Relaxed structures: Gd5Si3 on Ge(001)

The contact is strained to fit the semiconductor's face, in one or more orientations, and the learned potential PET-MAD chose the terminations. DFT then relaxed each cell, with the semiconductor's middle held.

A periodic cell with two interfaces (Gd43Ge96Si16), relaxed in r2SCAN:
155
Lattice="8.0266 0 0 0 12.0399 0 1.4204 4.6138 37.6406" pbc="T T T"
Ge 0 2.007 0
Ge 4.013 2.007 0
Ge 0 6.02 0
Ge 4.013 6.02 0
Ge 0 10.033 0
Ge 4.013 10.033 0
Ge 2.007 2.007 1.419
Ge 6.02 2.007 1.419
Ge 2.007 6.02 1.419
Ge 6.02 6.02 1.419
Ge 2.007 10.033 1.419
Ge 6.02 10.033 1.419
Ge 2.007 4.013 2.838
Ge 6.02 4.013 2.838
Ge 2.007 8.027 2.838
Ge 6.02 8.027 2.838
Ge 2.007 12.04 2.838
Ge 6.02 12.04 2.838
Ge 4.013 4.013 4.257
Ge 8.027 4.013 4.257
Ge 4.013 8.027 4.257
Ge 8.027 8.027 4.257
Ge 4.013 12.04 4.257
Ge 8.027 12.04 4.257
Ge 4.057 2.01 5.628
Ge 8.097 1.993 5.662
Ge 3.979 6.019 5.74
Ge 7.978 6.016 5.713
Ge 3.971 10.031 5.686
Ge 7.998 10.042 5.677
Ge 6.068 2.145 7.013
Ge 2.101 1.816 7.056
Ge 1.96 10.091 7.109
Ge 5.982 10.118 7.108
Ge 1.938 6.038 7.162
Ge 5.988 6.024 7.211
Ge 2.078 3.825 8.378
Ge 6.06 8.079 8.546
Ge 5.973 12.311 8.502
Ge 6.129 3.942 8.716
Ge 1.823 8.175 8.658
Ge 2.28 12.001 8.7
Ge 8.19 12.741 9.912
Ge 8.228 3.23 10.014
Ge 3.907 8.169 10.021
Ge 4.062 3.326 10.06
Gd 6.272 10.261 10.352
Gd 2.039 5.7 10.49
Ge 4.276 12.849 10.518
Ge 0.484 8.209 10.812
Gd 5.961 6.462 11.088
Gd 2.331 10.552 11.343
Gd 2.133 2.163 12.335
Ge 4.088 4.495 12.336
Ge 7.928 12.06 12.357
Ge 4.748 8.971 12.534
Gd 6.641 3.14 12.571
Ge 8.217 5.786 12.772
Gd 5.122 11.836 13.12
Gd 7.641 9.126 13.4
Gd 2.802 6.871 13.451
Ge 0.802 3.848 14.538
Ge 2.701 12.305 14.646
Gd 3.749 3.456 15.3
Gd 7.313 6.308 15.435
Gd 3.53 9.537 15.42
Gd 7.851 12.756 15.395
Si 6.596 3.405 15.608
Si 4.521 6.489 15.674
Si 6.255 10.325 15.655
Si 4.909 12.387 15.885
Gd 8.507 9.6 17.368
Gd 2.477 6.572 17.474
Gd 8.546 3.555 17.635
Gd 2.658 12.583 17.67
Gd 5.579 8.099 18.008
Gd 5.489 5.013 18.158
Gd 5.638 14.087 18.279
Si 3.041 9.531 18.438
Gd 5.561 11.086 18.424
Si 3.112 3.497 18.462
Si 7.963 6.53 18.474
Si 8.072 12.567 18.489
Si 4.037 6.615 20.181
Si 7.107 9.515 20.274
Si 7.136 3.578 20.352
Si 3.976 12.585 20.431
Gd 1.519 8.052 20.602
Gd 1.62 5.049 20.715
Gd 1.523 11.057 20.652
Gd 1.546 14.079 20.708
Gd 6.624 6.543 21.273
Gd 4.522 9.565 21.322
Gd 4.574 3.499 21.376
Gd 6.484 12.584 21.479
Gd 3.707 6.585 23.103
Si 2.493 3.435 23.222
Si 8.809 6.624 23.167
Si 2.44 9.529 23.162
Si 8.583 12.584 23.155
Gd 7.569 3.416 23.345
Gd 7.576 9.679 23.259
Gd 3.304 12.572 23.685
Gd 6.671 6.481 25.01
Gd 4.578 9.588 25.177
Gd 1.651 4.999 25.438
Gd 4.507 3.474 25.455
Gd 1.472 8.232 25.647
Gd 6.863 12.624 25.692
Ge 4.024 6.618 25.945
Ge 7.217 3.581 26.299
Ge 7.217 9.814 26.258
Ge 3.856 12.465 26.634
Ge 8.186 6.407 27.65
Ge 3.461 8.818 27.733
Gd 1.519 14.463 27.707
Gd 1.56 10.855 28.041
Ge 2.617 6.531 28.085
Gd 5.499 6.843 28.612
Ge 7.796 8.682 28.582
Gd 5.546 10.571 28.665
Ge 7.491 4.3 28.909
Ge 7.498 12.835 28.902
Ge 3.414 4.265 28.966
Ge 3.636 13.113 29.101
Ge 1.43 4.533 30.528
Ge 5.452 4.542 30.47
Ge 2.005 8.696 30.462
Ge 1.468 12.626 30.519
Ge 5.6 12.756 30.574
Ge 4.579 8.64 30.686
Ge 5.416 6.643 31.943
Ge 1.428 6.674 31.885
Ge 1.434 10.574 31.956
Ge 5.422 10.615 31.958
Ge 1.422 14.615 31.966
Ge 5.445 14.69 32.004
Ge 3.427 6.62 33.384
Ge 7.44 6.62 33.384
Ge 3.427 10.634 33.384
Ge 7.44 10.634 33.384
Ge 3.427 14.647 33.384
Ge 7.44 14.647 33.384
Ge 3.427 4.614 34.803
Ge 7.44 4.614 34.803
Ge 3.427 8.627 34.803
Ge 7.44 8.627 34.803
Ge 3.427 12.64 34.803
Ge 7.44 12.64 34.803
Ge 1.42 4.614 36.222
Ge 5.434 4.614 36.222
Ge 1.42 8.627 36.222
Ge 5.434 8.627 36.222
Ge 1.42 12.64 36.222
Ge 5.434 12.64 36.222
